Relaxed structures: P63mc AlN(11-20) on Cmc21 Zn2PN3(100)

1 cell of AlN(11-20) on 1 of Zn2PN3(100), with [0001] along [001]; the film is strained by +1.2% and −1.0% in the plane and +0.0% along its normal. The learned potential PET-MAD placed the film on the substrate, for up to three pairs of terminations. DFT then relaxed up to 6 Å on each side of the interface, with the rest of the substrate held and the rest of the film rigid, and the same atoms of each slab alone.

The interface (24 Al, 48 N, 8 P and 16 Zn atoms), relaxed in r2SCAN+rVV10:
96
Lattice="4.9199 0 0 0 5.4378 0 0 0 50.4" pbc="T T F"
N 1.987 1.644 7.493
N 4.447 3.795 7.494
Zn 0.092 1.952 7.58
Zn 2.554 3.486 7.582
P 2.394 0.882 8.844
P 4.854 4.558 8.844
N 4.109 0.652 8.863
N 1.65 4.788 8.864
N 1.997 1.648 10.222
N 4.457 3.79 10.221
Zn 0.005 1.855 10.445
Zn 2.465 3.583 10.445
Zn 2.457 0.866 11.994
Zn 4.915 4.571 11.995
N 4.45 1.066 12.199
N 1.99 4.371 12.199
P 4.857 1.851 13.542
N 1.639 2.075 13.542
N 4.099 3.363 13.542
P 2.397 3.587 13.542
N 4.45 1.066 14.886
N 1.99 4.371 14.886
Zn 2.459 0.866 15.076
Zn 4.919 4.572 15.076
Zn 4.919 1.853 16.663
Zn 2.459 3.584 16.663
N 1.99 1.653 16.853
N 4.45 3.785 16.853
N 4.099 0.644 18.197
P 2.397 0.868 18.197
P 4.857 4.57 18.197
N 1.639 4.794 18.197
N 1.987 1.66 19.539
N 4.447 3.777 19.539
Zn 4.917 1.848 19.734
Zn 2.457 3.59 19.734
Zn 2.462 0.875 21.305
Zn 0.002 4.563 21.305
N 4.448 1.044 21.508
N 1.988 4.395 21.508
P 4.866 1.847 22.837
N 1.642 2.083 22.804
N 4.102 3.355 22.804
P 2.406 3.591 22.837
N 4.48 1.078 24.216
N 2.021 4.36 24.216
Zn 2.454 0.892 24.368
Zn 4.914 4.546 24.368
Al 0.032 1.856 25.927
Al 2.492 3.582 25.926
N 1.882 1.834 25.976
N 4.342 3.605 25.976
N 4.357 0.897 27.438
N 1.897 4.541 27.438
Al 2.468 0.901 27.465
Al 0.008 4.537 27.465
Al 0.006 1.816 29
N 1.899 1.818 29.015
Al 2.466 3.622 29
N 4.359 3.62 29.015
Al 2.466 0.904 30.559
N 4.359 0.901 30.553
Al 0.007 4.534 30.559
N 1.899 4.537 30.553
Al 0.006 1.816 32.107
N 1.898 1.818 32.107
Al 2.466 3.623 32.107
N 4.359 3.62 32.108
Al 2.466 0.904 33.658
N 4.359 0.902 33.659
Al 0.006 4.535 33.658
N 1.898 4.537 33.658
Al 0.006 1.816 35.209
N 1.898 1.818 35.209
Al 2.466 3.623 35.209
N 4.359 3.62 35.209
Al 2.466 0.904 36.76
N 4.359 0.902 36.761
Al 0.006 4.535 36.76
N 1.898 4.537 36.76
Al 0.006 1.819 38.306
N 1.897 1.819 38.307
Al 2.466 3.621 38.306
N 4.356 3.62 38.307
Al 2.466 0.899 39.839
Al 0.006 4.539 39.839
N 4.362 0.91 39.859
N 1.901 4.528 39.859
N 1.889 1.818 41.414
Al 4.918 1.829 41.449
N 4.349 3.62 41.413
Al 2.459 3.611 41.451
Al 2.556 0.738 42.761
Al 0.096 4.699 42.761
N 4.318 0.902 42.93
N 1.858 4.535 42.931

The strained slab of P63mc AlN(11-20) alone (24 Al and 24 N atoms), relaxed in r2SCAN+rVV10:
48
Lattice="4.9199 0 0 0 5.4378 0 0 0 30.24" pbc="T T F"
N 1.861 1.817 6.609
N 4.321 3.622 6.609
Al 0.095 1.976 6.779
Al 2.555 3.463 6.779
Al 2.457 0.892 8.095
N 4.347 0.901 8.137
N 1.887 4.537 8.137
Al 4.917 4.546 8.095
Al 0.005 1.819 9.706
N 1.901 1.81 9.69
Al 2.465 3.619 9.706
N 4.361 3.628 9.69
Al 2.465 0.903 11.241
N 4.357 0.9 11.246
Al 0.005 4.534 11.241
N 1.898 4.537 11.246
Al 0.005 1.815 12.794
N 1.898 1.817 12.794
Al 2.466 3.622 12.794
N 4.359 3.62 12.795
Al 2.466 0.903 14.345
N 4.359 0.901 14.346
Al 0.005 4.534 14.345
N 1.898 4.536 14.345
Al 0.005 1.815 15.896
N 1.898 1.817 15.896
Al 2.466 3.622 15.896
N 4.359 3.62 15.897
Al 2.466 0.903 17.447
N 4.359 0.901 17.448
Al 0.005 4.534 17.447
N 1.898 4.536 17.447
Al 0.005 1.818 18.993
N 1.896 1.818 18.994
Al 2.466 3.62 18.993
N 4.356 3.619 18.994
Al 2.466 0.899 20.526
N 4.362 0.909 20.546
Al 0.005 4.538 20.526
N 1.901 4.528 20.546
N 1.889 1.817 22.101
Al 4.918 1.828 22.137
Al 2.458 3.61 22.138
N 4.349 3.62 22.1
Al 2.556 0.738 23.448
Al 0.096 4.698 23.448
N 4.318 0.901 23.617
N 1.857 4.535 23.618
